Relaxed structures from a DFT study of Sn on B's site beside an adatom of H in free-standing monolayer h-BN

They can include metastable forms and reference structures, such as a clean host or a free molecule. Learned potentials proposed many of the starting structures, and made any amorphous part.

A slab (B80HN81Sn, charge -1, net moment 1 μB), relaxed in r2SCAN+rVV10:
163
Lattice="22.4948 0 0 -11.2474 19.4811 0 0 0 16" pbc="T T F"
N -9.934 18.724 6.675
H -10.811 19.231 6.704
N 6.245 12.265 6.849
B 2.494 0.003 6.912
B 7.496 0 6.939
B 9.998 0 6.94
N 7.497 1.443 6.939
N 9.999 1.443 6.948
B 6.239 2.162 6.948
B 8.745 2.163 6.942
N 6.247 3.608 6.946
N 8.748 3.607 6.94
B 7.494 4.327 6.934
N 4.997 5.773 6.923
N 7.498 5.772 6.918
N 9.998 5.772 6.945
B 3.745 6.494 6.92
B 6.245 6.492 6.906
B 8.747 6.493 6.922
N 1.248 7.941 6.936
N 3.748 7.94 6.893
N 6.247 7.937 6.882
N 8.748 7.937 6.904
N 11.248 7.936 6.949
B 2.496 8.659 6.903
B 4.996 8.659 6.876
B 7.497 8.659 6.883
B 9.998 8.659 6.919
N -0.002 10.104 6.933
N 2.497 10.103 6.885
N 4.997 10.102 6.858
N 7.497 10.102 6.867
N 9.997 10.102 6.908
N 12.497 10.101 6.949
B -1.251 10.823 6.947
B 1.247 10.823 6.904
B 3.747 10.824 6.864
B 6.247 10.824 6.855
B 8.747 10.826 6.884
B 11.247 10.827 6.927
N -1.251 12.267 6.935
N 1.247 12.267 6.895
N 3.746 12.266 6.857
N 8.747 12.267 6.885
N 11.246 12.267 6.929
N 13.746 12.267 6.948
B -2.501 12.988 6.942
B -0.002 12.988 6.913
B 2.498 12.989 6.875
B 4.997 12.989 6.854
B 7.496 12.99 6.871
B 9.997 12.996 6.926
B 12.494 12.997 6.94
N -7.497 14.428 6.949
N -4.998 14.43 6.942
N -2.5 14.43 6.933
N -0.001 14.431 6.91
N 2.497 14.431 6.88
N 4.995 14.43 6.868
N 7.492 14.427 6.89
N 12.494 14.434 6.947
B -8.75 15.156 6.948
B -6.251 15.154 6.939
B -3.751 15.153 6.935
B -1.251 15.153 6.923
B 1.249 15.153 6.9
B 3.748 15.154 6.887
B 6.247 15.155 6.905
N -8.745 16.588 6.922
N -6.247 16.594 6.924
N -3.748 16.594 6.931
N -1.25 16.595 6.924
N 1.248 16.596 6.913
N 3.746 16.595 6.92
B -7.504 17.319 6.916
B -5.002 17.317 6.932
B -2.501 17.317 6.93
B 0 17.317 6.925
B 2.5 17.318 6.932
B 12.492 17.32 6.902
N -7.491 18.76 6.928
N -4.996 18.759 6.941
N -2.498 18.76 6.934
N 0.001 18.76 6.939
B 4.994 -0.001 6.952
B 12.5 0 6.963
B 15.002 -0.001 7.024
N 4.993 1.444 6.96
N 12.5 1.443 6.986
B 3.728 2.157 7.029
B 11.25 2.163 6.969
B 13.755 2.162 7.032
N 3.746 3.609 7.012
N 11.249 3.607 6.975
N 13.75 3.606 7.044
B 2.493 4.332 7.018
B 4.99 4.325 6.959
B 9.998 4.328 6.953
B 12.501 4.327 7.006
N -0.002 5.779 7.045
N 2.499 5.779 6.954
N 12.499 5.771 6.998
B -1.251 6.492 7.047
B 1.246 6.494 6.975
B 11.249 6.493 6.963
B 13.751 6.491 7.019
N -3.749 7.936 7.03
N -1.251 7.94 6.994
N 13.748 7.935 6.997
N 16.248 7.934 7.029
B -4.997 8.656 7.016
B -2.5 8.657 6.999
B -0.002 8.658 6.954
B 12.498 8.659 6.964
B 14.999 8.657 7.002
N -4.999 10.101 6.988
N -2.5 10.102 6.971
N 14.997 10.101 6.979
B -6.249 10.823 6.976
B -3.75 10.823 6.973
B 13.746 10.826 6.959
N -6.248 12.265 6.961
N -3.749 12.266 6.956
B -7.499 12.99 6.954
B -5 12.988 6.954
N 9.995 14.432 6.971
B 8.743 15.156 6.963
B 11.243 15.173 7.002
N 6.242 16.593 6.971
B 5 17.318 6.975
N 2.5 18.76 6.966
N 4.998 18.759 7.038
N 2.485 1.443 7.113
N 15.002 1.442 7.067
B 16.262 2.158 7.148
N 1.254 3.628 7.125
N 16.251 3.604 7.146
B 15.005 4.324 7.085
N -2.499 5.773 7.1
N 14.999 5.77 7.062
N 17.5 5.768 7.108
B -3.745 6.489 7.08
B 16.252 6.488 7.067
N 8.733 16.581 7.07
N 11.24 16.606 7.089
B 7.496 17.316 7.091
N 17.505 1.439 7.228
B -2.492 4.324 7.203
B -0.001 4.331 7.151
B 17.509 4.318 7.17
N 7.49 18.753 7.212
B 6.257 19.476 7.157
B 18.775 2.146 7.343
N -1.25 3.617 7.258
N 18.753 3.6 7.252
B 9.971 17.314 7.328
B 1.237 2.184 7.36
N 20.008 1.432 7.538
B 8.75 19.437 7.533
B -1.213 2.179 7.554
N 0.046 1.57 7.8
N 9.903 18.647 7.784
Sn 22.423 0.024 9.325

A slab (B80HN81Sn, charge -1, net moment 1 μB), relaxed in HSE06:
163
Lattice="22.4557 0 0 -11.2278 19.4472 0 0 0 16" pbc="T T F"
N -9.919 18.69 6.679
H -10.795 19.195 6.721
N 3.742 7.926 6.846
B 2.493 8.643 6.844
B 4.988 8.643 6.838
N -0.001 10.086 6.847
N 2.494 10.085 6.819
N 4.989 10.084 6.821
N 7.485 10.083 6.849
B 1.246 10.804 6.821
B 3.741 10.805 6.811
B 6.237 10.805 6.831
N -1.248 12.245 6.828
N 1.246 12.245 6.801
N 3.741 12.245 6.799
N 6.235 12.243 6.827
B -2.496 12.965 6.837
B -0.001 12.965 6.807
B 2.494 12.966 6.796
B 4.989 12.966 6.813
N -2.495 14.405 6.822
N -0.001 14.406 6.8
N 2.493 14.406 6.797
N 4.987 14.405 6.824
B -3.744 15.126 6.835
B -1.248 15.126 6.812
B 1.247 15.127 6.804
B 3.743 15.127 6.822
N -3.741 16.565 6.834
N -1.247 16.566 6.82
N 1.247 16.567 6.821
B -2.496 17.287 6.834
B 0.001 17.287 6.831
N -2.493 18.727 6.846
B 2.49 0.003 6.886
B 4.986 -0.001 6.891
B 7.483 -0.001 6.86
B 9.981 0 6.855
B 12.479 -0.001 6.882
N 4.984 1.441 6.905
N 7.484 1.44 6.865
N 9.982 1.44 6.868
N 12.479 1.44 6.907
B 6.228 2.158 6.885
B 8.73 2.159 6.868
B 11.231 2.159 6.893
N 6.236 3.601 6.888
N 8.733 3.601 6.875
N 11.23 3.6 6.907
B 4.982 4.317 6.911
B 7.481 4.319 6.878
B 9.981 4.319 6.893
B 12.48 4.319 6.943
N 2.495 5.769 6.908
N 4.989 5.762 6.88
N 7.485 5.761 6.875
N 9.981 5.761 6.899
N 12.478 5.76 6.947
B 1.244 6.482 6.923
B 3.739 6.482 6.875
B 6.234 6.48 6.867
B 8.732 6.481 6.884
B 11.23 6.481 6.922
N -1.249 7.926 6.925
N 1.246 7.927 6.874
N 6.237 7.923 6.851
N 8.733 7.922 6.879
N 11.229 7.922 6.918
B -2.495 8.642 6.926
B -0.002 8.643 6.881
B 7.484 8.643 6.858
B 9.981 8.644 6.895
B 12.477 8.643 6.931
N -4.989 10.083 6.922
N -2.496 10.085 6.888
N 9.98 10.083 6.892
N 12.476 10.083 6.921
N 14.971 10.083 6.934
B -6.237 10.804 6.919
B -3.743 10.804 6.892
B -1.249 10.804 6.854
B 8.733 10.807 6.873
B 11.228 10.808 6.911
B 13.723 10.807 6.925
N -6.237 12.243 6.899
N -3.742 12.244 6.865
N 8.732 12.245 6.882
N 11.227 12.245 6.922
N 13.722 12.245 6.918
B -7.486 12.966 6.907
B -4.991 12.965 6.874
B 7.484 12.967 6.861
B 9.98 12.972 6.926
B 12.473 12.973 6.926
N -7.483 14.402 6.899
N -4.989 14.404 6.855
N 7.479 14.401 6.882
N 12.472 14.409 6.937
B -8.734 15.128 6.918
B -6.24 15.127 6.868
B 6.237 15.128 6.877
N -8.73 16.558 6.891
N -6.236 16.565 6.853
N 3.741 16.566 6.853
N 6.232 16.564 6.938
B -7.491 17.289 6.866
B -4.993 17.287 6.85
B 2.497 17.287 6.853
B 4.992 17.288 6.922
B 12.47 17.287 6.894
N -7.477 18.727 6.879
N -4.987 18.726 6.866
N 0.002 18.727 6.852
N 2.497 18.727 6.89
B 14.977 -0.002 6.954
N 14.977 1.439 6.995
B 3.722 2.153 6.985
B 13.732 2.158 6.959
N 3.74 3.602 6.967
N 13.727 3.599 6.976
B 2.489 4.324 6.977
B 14.979 4.316 7.022
N -2.495 5.764 7.043
N -0.001 5.77 6.993
N 14.974 5.759 7.006
N 17.47 5.758 7.05
B -3.738 6.479 7.021
B -1.248 6.481 6.988
B 13.727 6.479 6.97
B 16.225 6.477 7.012
N -3.742 7.923 6.965
N 13.725 7.921 6.955
N 16.22 7.92 6.976
B -4.988 8.641 6.955
B 14.973 8.642 6.955
N 9.978 14.405 6.976
B 8.728 15.128 6.963
B 11.224 15.146 7.002
N 4.99 18.726 6.979
N 2.481 1.441 7.082
B 16.234 2.154 7.082
N 1.253 3.622 7.088
N 16.223 3.598 7.081
B -2.488 4.318 7.149
B -0.001 4.324 7.106
B 17.479 4.311 7.11
N 8.717 16.55 7.068
N 11.22 16.576 7.091
B 7.483 17.286 7.069
B 6.245 19.442 7.106
N 17.475 1.437 7.169
N -1.248 3.613 7.212
N 18.72 3.595 7.195
N 7.475 18.721 7.179
B 18.742 2.143 7.289
B 1.235 2.182 7.329
B 9.952 17.284 7.326
N 19.972 1.431 7.493
B -1.213 2.178 7.513
B 8.731 19.405 7.502
N 0.043 1.573 7.772
N 9.88 18.619 7.773
Sn 22.358 0.052 9.321

A slab (B80HN81Sn, charge -2), relaxed in r2SCAN+rVV10:
163
Lattice="22.4948 0 0 -11.2474 19.4811 0 0 0 16" pbc="T T F"
N 0 10.099 6.213
N 2.499 10.1 6.213
B -1.25 10.819 6.213
B 1.249 10.82 6.195
B 3.749 10.822 6.225
N -3.749 12.265 6.245
N -1.25 12.265 6.184
N 1.25 12.265 6.174
N 3.75 12.266 6.215
B -2.501 12.988 6.212
B 0 12.987 6.179
B 2.501 12.989 6.199
N -2.499 14.43 6.219
N 0.001 14.431 6.19
N 2.501 14.431 6.221
B -1.251 15.153 6.219
B 1.252 15.154 6.224
N -1.25 7.934 6.344
N 1.249 7.935 6.31
N 3.748 7.936 6.313
N 6.248 7.936 6.35
B -2.498 8.652 6.329
B -0.001 8.651 6.285
B 2.497 8.653 6.274
B 4.996 8.656 6.305
N -4.997 10.099 6.328
N -2.499 10.099 6.255
N 4.999 10.101 6.262
N 7.498 10.102 6.347
B -3.749 10.821 6.273
B 6.249 10.826 6.304
N -6.247 12.265 6.346
N 6.248 12.267 6.313
B -5.001 12.991 6.298
B 5.002 12.992 6.277
N -4.999 14.43 6.311
N 4.999 14.432 6.317
B -3.754 15.154 6.28
B 3.754 15.156 6.296
N -3.749 16.595 6.319
N -1.249 16.595 6.258
N 1.252 16.596 6.272
B -2.503 17.317 6.312
B 0.001 17.317 6.291
B 2.505 17.317 6.346
N 0.003 18.759 6.349
N 9.999 1.441 6.426
N 4.997 5.771 6.45
N 7.497 5.771 6.44
B 1.246 6.485 6.431
B 3.743 6.488 6.408
B 6.242 6.489 6.411
B 8.746 6.492 6.431
N -3.747 7.933 6.396
N 8.748 7.937 6.403
N 11.249 7.936 6.448
N 16.25 7.933 6.442
B -4.994 8.654 6.387
B 7.497 8.659 6.364
B 9.998 8.661 6.426
B 15.001 8.657 6.435
N 9.998 10.102 6.43
N 14.998 10.101 6.404
B -6.247 10.824 6.358
B 8.749 10.831 6.405
B 13.747 10.831 6.437
N 8.747 12.268 6.443
B -7.5 12.995 6.421
B 7.5 12.996 6.407
B -6.255 15.159 6.408
B 6.253 15.159 6.437
N 3.75 16.596 6.359
B -5.008 17.318 6.414
N -2.498 18.759 6.365
N 2.503 18.759 6.415
B -3.756 19.478 6.439
B -1.251 19.479 6.379
B 1.255 19.479 6.408
N 7.496 1.442 6.478
N 12.502 1.441 6.462
B 8.741 2.16 6.457
B 11.25 2.16 6.455
B 13.759 2.159 6.529
N 6.247 3.608 6.536
N 8.748 3.606 6.468
N 11.25 3.606 6.476
N 13.752 3.605 6.544
B 7.49 4.324 6.481
B 9.997 4.325 6.466
B 12.503 4.325 6.505
N -0.001 5.775 6.523
N 2.499 5.776 6.47
N 9.999 5.771 6.455
N 12.5 5.77 6.492
N 15.002 5.769 6.536
B -3.741 6.485 6.504
B -1.248 6.485 6.472
B 11.25 6.492 6.464
B 13.754 6.49 6.497
B 16.257 6.486 6.515
N 13.75 7.935 6.462
B 12.5 8.661 6.453
N 12.498 10.102 6.451
B 11.248 10.832 6.467
N 11.246 12.268 6.522
N 13.746 12.269 6.459
B 9.998 13.003 6.545
B 12.494 13.006 6.54
N -7.496 14.427 6.46
N 7.495 14.429 6.472
N -6.247 16.594 6.457
N 6.245 16.593 6.532
B 5.006 17.318 6.485
N -4.995 18.759 6.472
B 3.76 19.478 6.52
N 4.995 1.444 6.65
N 15.004 1.44 6.578
B 6.231 2.158 6.556
B 2.49 4.326 6.64
B 4.985 4.321 6.554
B 15.01 4.321 6.582
N -2.498 5.772 6.552
N 17.502 5.766 6.565
N 12.494 14.433 6.638
B -8.749 15.164 6.597
B 8.746 15.161 6.639
B -7.511 17.324 6.611
N 4.999 18.757 6.566
B -6.26 19.476 6.607
B 16.269 2.154 6.684
N 3.749 3.612 6.675
N 16.253 3.604 6.661
B -2.487 4.322 6.735
B -0.001 4.326 6.734
B 17.516 4.314 6.677
N 9.994 14.429 6.668
N -8.741 16.581 6.683
B 7.5 17.318 6.74
N -7.483 18.761 6.687
B 6.26 19.474 6.744
N 17.504 1.439 6.8
B 3.721 2.153 6.795
N 1.256 3.632 6.793
N 18.754 3.602 6.795
B 11.243 15.182 6.787
N 8.73 16.577 6.794
B 18.786 2.141 6.939
N -1.252 3.626 6.86
B -9.988 17.354 6.946
N 7.481 18.752 6.866
B -8.775 19.453 6.949
N 2.504 1.456 7.035
N 11.238 16.584 7.031
N -9.937 18.724 7.107
N 20.002 1.439 7.2
B 1.237 2.202 7.187
B 9.959 17.309 7.186
B -1.218 2.201 7.285
B 8.733 19.436 7.287
N 0.026 1.667 7.662
N 9.818 18.624 7.661
Sn -0.001 0.001 9.023
H 20.976 0.875 9.826

A slab (B80HN81Sn, charge -2), relaxed in HSE06:
163
Lattice="22.4557 0 0 -11.2278 19.4472 0 0 0 16" pbc="T T F"
H -10.791 19.194 6.733
N 3.742 7.925 6.832
N 6.237 7.923 6.841
B 2.492 8.644 6.824
B 4.989 8.644 6.823
B 7.484 8.643 6.847
N -0.002 10.085 6.82
N 2.493 10.085 6.796
N 4.989 10.084 6.803
N 7.484 10.084 6.838
B -1.249 10.804 6.83
B 1.245 10.804 6.799
B 3.741 10.805 6.793
B 6.236 10.804 6.818
N -1.249 12.245 6.817
N 1.245 12.245 6.789
N 3.74 12.245 6.789
N 6.235 12.243 6.822
B -2.496 12.965 6.838
B -0.002 12.965 6.803
B 2.493 12.966 6.791
B 4.988 12.966 6.812
N -2.496 14.405 6.84
N -0.002 14.406 6.809
N 2.493 14.406 6.805
N 4.986 14.405 6.836
B -1.249 15.126 6.831
B 1.247 15.127 6.816
B 3.741 15.127 6.836
N -1.248 16.567 6.847
N 1.247 16.567 6.84
N -9.916 18.689 6.772
B 7.485 0 6.914
B 9.981 0 6.888
B 12.478 0 6.905
N 7.484 1.441 6.918
N 9.981 1.441 6.902
N 12.479 1.44 6.929
B 6.231 2.16 6.939
B 8.731 2.16 6.908
B 11.231 2.16 6.917
N 6.236 3.602 6.928
N 8.733 3.601 6.905
N 11.23 3.601 6.922
B 4.985 4.32 6.94
B 7.483 4.321 6.905
B 9.981 4.32 6.908
B 12.479 4.319 6.945
N 2.495 5.769 6.913
N 4.989 5.763 6.89
N 7.485 5.762 6.884
N 9.981 5.761 6.9
N 12.477 5.761 6.936
B 1.244 6.484 6.916
B 3.74 6.484 6.875
B 6.235 6.481 6.87
B 8.732 6.482 6.883
B 11.229 6.481 6.912
N -3.743 7.922 6.935
N -1.25 7.925 6.899
N 1.245 7.926 6.854
N 8.733 7.922 6.868
N 11.228 7.922 6.902
N 13.724 7.921 6.931
N 16.219 7.92 6.945
B -4.989 8.64 6.925
B -2.496 8.642 6.897
B -0.003 8.643 6.856
B 9.98 8.643 6.883
B 12.476 8.642 6.914
B 14.972 8.641 6.93
N -4.991 10.082 6.896
N -2.497 10.084 6.86
N 9.98 10.083 6.884
N 12.475 10.083 6.911
N 14.97 10.082 6.916
B -6.238 10.802 6.904
B -3.744 10.803 6.871
B 8.732 10.806 6.867
B 11.227 10.806 6.908
B 13.722 10.805 6.918
N -6.238 12.243 6.901
N -3.743 12.244 6.859
N 8.731 12.245 6.884
N 11.226 12.245 6.93
N 13.721 12.245 6.927
B -7.486 12.964 6.924
B -4.991 12.964 6.883
B 7.482 12.965 6.865
B 9.979 12.97 6.937
B 12.472 12.97 6.944
N -7.484 14.402 6.94
N -4.99 14.404 6.886
N 7.479 14.401 6.898
B -6.239 15.126 6.916
B -3.744 15.126 6.868
B 6.235 15.128 6.897
N -6.237 16.565 6.92
N -3.742 16.566 6.881
N 3.74 16.567 6.876
B -7.488 17.288 6.942
B -4.991 17.287 6.912
B -2.496 17.287 6.872
B 0 17.287 6.853
B 2.496 17.288 6.874
N -4.987 18.727 6.933
N -2.494 18.727 6.888
N 0.001 18.727 6.877
N 2.496 18.727 6.912
B 2.498 0.007 6.964
B 4.991 0.001 6.966
B 14.975 -0.001 6.979
N 4.985 1.442 6.972
N 14.976 1.44 7.015
B 3.727 2.158 7.043
B 13.73 2.159 6.974
N 3.741 3.604 7.006
N 13.726 3.6 6.98
B 2.491 4.328 7.001
B 14.977 4.317 7.016
N -2.496 5.763 7.029
N -0.002 5.769 6.989
N 14.973 5.759 6.987
N 17.469 5.757 7.029
B -3.74 6.479 6.998
B -1.25 6.482 6.972
B 13.726 6.479 6.95
B 16.223 6.477 6.987
N 9.977 14.404 7
N 12.471 14.408 6.976
B -8.734 15.124 6.97
B 8.725 15.125 6.99
B 11.222 15.14 7.042
N -8.73 16.557 6.966
N 6.23 16.564 6.969
B 4.989 17.288 6.95
B 12.471 17.279 6.964
N -7.476 18.728 6.963
N 4.989 18.726 7.009
N 2.483 1.445 7.147
B 16.231 2.156 7.099
N 1.253 3.625 7.117
N 16.222 3.598 7.083
B -0.002 4.328 7.121
B 17.476 4.312 7.106
N 8.714 16.549 7.106
N 11.217 16.574 7.145
B 7.478 17.285 7.106
B 6.241 19.444 7.139
N 17.473 1.438 7.197
N -1.249 3.613 7.229
N 18.718 3.595 7.204
B -2.491 4.32 7.153
N 7.473 18.721 7.217
B 18.735 2.147 7.314
B 1.238 2.194 7.37
B 9.946 17.277 7.365
N 19.969 1.434 7.533
B -1.221 2.187 7.541
B 8.722 19.409 7.537
N 0.039 1.583 7.808
N 9.873 18.618 7.807
Sn 22.412 0.022 9.267

A slab (B80HN81Sn), relaxed in HSE06:
163
Lattice="22.4557 0 0 -11.2278 19.4472 0 0 0 16" pbc="T T F"
H -10.745 19.168 6.813
N 2.491 10.086 6.947
N 4.987 10.085 6.94
B 3.738 10.806 6.94
N 3.738 12.247 6.947
N 4.989 5.766 7.021
N 7.485 5.764 7.023
B 3.741 6.488 7.008
B 6.236 6.484 7.001
B 8.733 6.483 7.024
N 1.243 7.927 7.006
N 3.74 7.927 6.965
N 6.236 7.924 6.969
N 8.732 7.923 7.004
B -0.005 8.645 7.022
B 2.491 8.646 6.968
B 4.988 8.645 6.954
B 7.484 8.644 6.978
B 9.979 8.642 7.025
N -2.499 10.085 7.049
N -0.005 10.086 6.991
N 7.483 10.084 6.97
N 9.978 10.083 7.025
B -1.252 10.805 7.013
B 1.243 10.806 6.964
B 6.234 10.804 6.955
B 8.73 10.803 7.003
N -1.252 12.247 7.006
N 1.243 12.247 6.963
N 6.232 12.244 6.967
N 8.729 12.244 7.025
B -2.499 12.966 7.035
B -0.004 12.967 6.99
B 2.49 12.967 6.964
B 4.985 12.967 6.969
B 7.479 12.963 7.01
N -2.499 14.407 7.045
N -0.004 14.408 7.007
N 2.49 14.408 6.992
N 4.984 14.407 7.007
B -1.251 15.128 7.035
B 1.244 15.128 7.014
B 3.738 15.129 7.023
N 1.244 16.568 7.049
B 7.489 0.004 7.114
B 9.982 0.003 7.094
B 12.476 0.002 7.12
N 7.485 1.444 7.105
N 9.981 1.443 7.098
N 12.477 1.442 7.139
B 6.238 2.166 7.116
B 8.734 2.164 7.09
B 11.23 2.162 7.114
N 6.237 3.605 7.084
N 8.733 3.603 7.072
N 11.229 3.602 7.107
B 2.494 4.336 7.142
B 4.989 4.327 7.082
B 7.485 4.324 7.057
B 9.982 4.323 7.076
B 12.478 4.321 7.133
N 2.494 5.772 7.051
N 9.98 5.763 7.055
N 12.476 5.761 7.113
B -1.253 6.486 7.15
B 1.242 6.487 7.065
B 11.228 6.482 7.072
B 13.724 6.48 7.134
N -3.745 7.923 7.131
N -1.252 7.926 7.077
N 11.227 7.922 7.056
N 13.722 7.921 7.107
N 16.217 7.92 7.14
B -2.499 8.644 7.084
B 12.475 8.641 7.077
B 14.97 8.64 7.115
B 17.464 8.641 7.12
N -4.993 10.083 7.09
N 12.473 10.082 7.074
N 14.969 10.082 7.099
B -3.746 10.804 7.065
B 11.225 10.802 7.06
B 13.721 10.801 7.092
B 16.216 10.801 7.095
N -6.24 12.242 7.096
N -3.746 12.245 7.057
N 11.224 12.242 7.087
N 13.72 12.243 7.107
B -4.993 12.964 7.082
B 9.975 12.963 7.086
B 12.47 12.961 7.119
B 14.969 12.959 7.116
N -7.486 14.4 7.143
N -4.993 14.406 7.093
N 7.476 14.401 7.053
B -6.239 15.124 7.125
B -3.745 15.127 7.076
B 6.23 15.127 7.066
B 8.719 15.118 7.145
N -6.24 16.567 7.139
N -3.745 16.568 7.093
N -1.25 16.568 7.058
N 3.737 16.568 7.077
B -4.99 17.288 7.125
B -2.496 17.289 7.082
B -0.002 17.289 7.065
B 2.492 17.289 7.084
B 4.984 17.289 7.15
N -4.986 18.73 7.141
N -2.494 18.729 7.095
N -0.001 18.729 7.091
N 2.494 18.729 7.13
B 2.529 0.023 7.226
B 5.002 0.007 7.177
B 14.97 0.001 7.196
N 4.989 1.446 7.166
N 14.974 1.441 7.235
B 3.74 2.172 7.221
B 13.727 2.161 7.186
N 3.742 3.609 7.153
N 13.724 3.601 7.184
B 14.973 4.319 7.222
N -2.498 5.765 7.223
N -0.005 5.771 7.152
N 14.971 5.76 7.184
N 17.466 5.758 7.235
B -3.745 6.482 7.197
B 16.22 6.479 7.186
N 9.973 14.401 7.156
N 12.469 14.403 7.169
B 11.217 15.122 7.224
B 13.722 15.111 7.179
N -8.731 16.552 7.203
N 6.227 16.565 7.153
B 12.472 17.245 7.227
B -7.484 17.285 7.174
N -9.925 18.695 7.173
N -7.473 18.732 7.202
N 4.986 18.728 7.223
B 17.46 -0.001 7.348
N 2.49 1.454 7.349
B 16.224 2.159 7.317
N 1.252 3.632 7.266
N 16.219 3.6 7.299
B -2.497 4.326 7.348
B -0.006 4.335 7.284
B 17.47 4.316 7.317
N 8.709 16.546 7.268
B 7.47 17.284 7.284
N 17.47 1.44 7.416
N -1.252 3.617 7.414
N 18.716 3.598 7.416
N 11.213 16.563 7.35
N 7.469 18.722 7.414
B 1.243 2.216 7.531
B 18.727 2.153 7.529
B 9.929 17.262 7.532
N 19.968 1.436 7.743
B -1.23 2.196 7.719
B 8.71 19.414 7.719
N 0.042 1.597 7.964
N 9.865 18.612 7.965
Sn -11.065 19.353 9.187

A slab (B80HN81Sn, charge -1, net moment 1 μB), relaxed in HSE06:
163
Lattice="22.4557 0 0 -11.2278 19.4472 0 0 0 16" pbc="T T F"
N 3.744 7.924 6.726
N 6.239 7.922 6.732
B 2.494 8.642 6.725
B 4.99 8.642 6.718
B 7.486 8.642 6.744
N 0 10.084 6.738
N 2.495 10.084 6.704
N 4.991 10.083 6.707
N 7.487 10.083 6.743
B 1.248 10.803 6.717
B 3.743 10.804 6.704
B 6.239 10.804 6.729
N 1.248 12.244 6.719
N 3.743 12.244 6.712
N 6.237 12.243 6.746
B 0.001 12.964 6.743
B 2.496 12.965 6.723
B 4.991 12.966 6.741
N 2.495 14.405 6.747
N -9.916 18.688 6.689
H -10.793 19.194 6.725
B 9.983 -0.002 6.83
B 12.48 -0.002 6.848
N 7.485 1.439 6.844
N 9.983 1.439 6.832
B 8.732 2.158 6.829
B 11.232 2.158 6.843
N 6.238 3.6 6.835
N 8.735 3.6 6.813
N 11.232 3.599 6.837
B 4.984 4.316 6.845
B 7.483 4.318 6.807
B 9.982 4.318 6.815
N 2.496 5.767 6.814
N 4.99 5.761 6.785
N 7.487 5.76 6.778
N 9.983 5.76 6.799
N 12.479 5.759 6.845
B 1.246 6.48 6.818
B 3.741 6.481 6.772
B 6.236 6.479 6.762
B 8.734 6.48 6.778
B 11.232 6.48 6.815
N -1.247 7.924 6.81
N 1.248 7.924 6.756
N 8.735 7.922 6.764
N 11.231 7.921 6.807
N 13.726 7.92 6.846
B -2.493 8.64 6.816
B 0 8.641 6.766
B 9.983 8.643 6.787
B 12.479 8.642 6.828
N -4.988 10.081 6.83
N -2.494 10.083 6.788
N 9.982 10.083 6.797
N 12.477 10.083 6.833
N 14.973 10.082 6.847
B -6.235 10.803 6.842
B -3.741 10.802 6.808
B -1.247 10.803 6.759
B 8.735 10.807 6.782
B 11.23 10.807 6.831
B 13.725 10.806 6.85
N -6.235 12.242 6.849
N -3.741 12.243 6.807
N -1.246 12.244 6.756
N 8.734 12.244 6.813
B -4.989 12.964 6.835
B -2.494 12.964 6.786
B 7.486 12.967 6.798
N -4.987 14.403 6.845
N -2.493 14.404 6.796
N 0.001 14.405 6.758
N 4.989 14.404 6.777
N 7.481 14.401 6.844
B -3.742 15.125 6.827
B -1.246 15.125 6.785
B 1.249 15.125 6.764
B 3.744 15.126 6.781
B 6.238 15.128 6.843
N -3.739 16.564 6.839
N -1.245 16.565 6.803
N 1.249 16.565 6.791
N 3.742 16.565 6.824
B -2.494 17.285 6.827
B 0.002 17.286 6.806
B 2.498 17.286 6.824
N -2.492 18.726 6.835
N 0.003 18.726 6.824
B 2.492 0.002 6.895
B 4.988 -0.002 6.899
B 7.485 -0.002 6.853
N 4.987 1.44 6.895
N 12.481 1.439 6.863
B 6.23 2.157 6.858
B 13.733 2.157 6.904
N 3.742 3.602 6.918
N 13.729 3.599 6.902
B 2.491 4.323 6.911
B 12.482 4.318 6.86
B 14.981 4.315 6.937
N -2.493 5.762 6.941
N 0 5.768 6.895
N 14.976 5.758 6.903
N 17.471 5.756 6.947
B -3.737 6.477 6.914
B -1.246 6.479 6.881
B 13.729 6.478 6.864
B 16.226 6.475 6.905
N -3.74 7.921 6.854
N 16.222 7.919 6.867
B -4.986 8.64 6.85
B 14.975 8.64 6.853
N 11.229 12.244 6.865
N 13.724 12.245 6.868
B -7.484 12.965 6.872
B 9.981 12.972 6.876
B 12.474 12.973 6.885
N -7.481 14.401 6.892
N 12.474 14.408 6.923
B -8.732 15.127 6.918
B -6.237 15.126 6.871
B 8.729 15.128 6.942
N -8.728 16.557 6.909
N -6.234 16.563 6.872
N 6.233 16.563 6.919
B -7.488 17.288 6.887
B -4.991 17.285 6.864
B 4.993 17.286 6.898
B 12.472 17.287 6.907
N -7.475 18.726 6.897
N -4.985 18.725 6.876
N 2.498 18.726 6.859
B 3.75 19.445 6.921
N 14.978 1.438 6.95
B 3.724 2.154 6.964
B 16.235 2.154 7.028
N 1.254 3.622 7.035
N 16.225 3.597 7.006
B 0 4.324 7.033
B 17.48 4.31 7.025
N 9.979 14.405 6.95
B 11.225 15.145 6.992
N 4.991 18.725 6.954
N 2.484 1.443 7.074
N 17.475 1.437 7.126
N -1.247 3.613 7.144
N 18.721 3.595 7.121
B -2.486 4.317 7.067
N 8.718 16.549 7.062
N 11.221 16.575 7.096
B 7.484 17.285 7.056
B 6.246 19.442 7.078
B 18.743 2.144 7.237
N 7.476 18.721 7.16
B 1.236 2.186 7.301
B 9.953 17.285 7.322
N 19.973 1.435 7.452
B -1.213 2.184 7.469
B 8.731 19.408 7.479
N 0.041 1.584 7.747
N 9.878 18.623 7.76
Sn 22.342 0.076 9.311
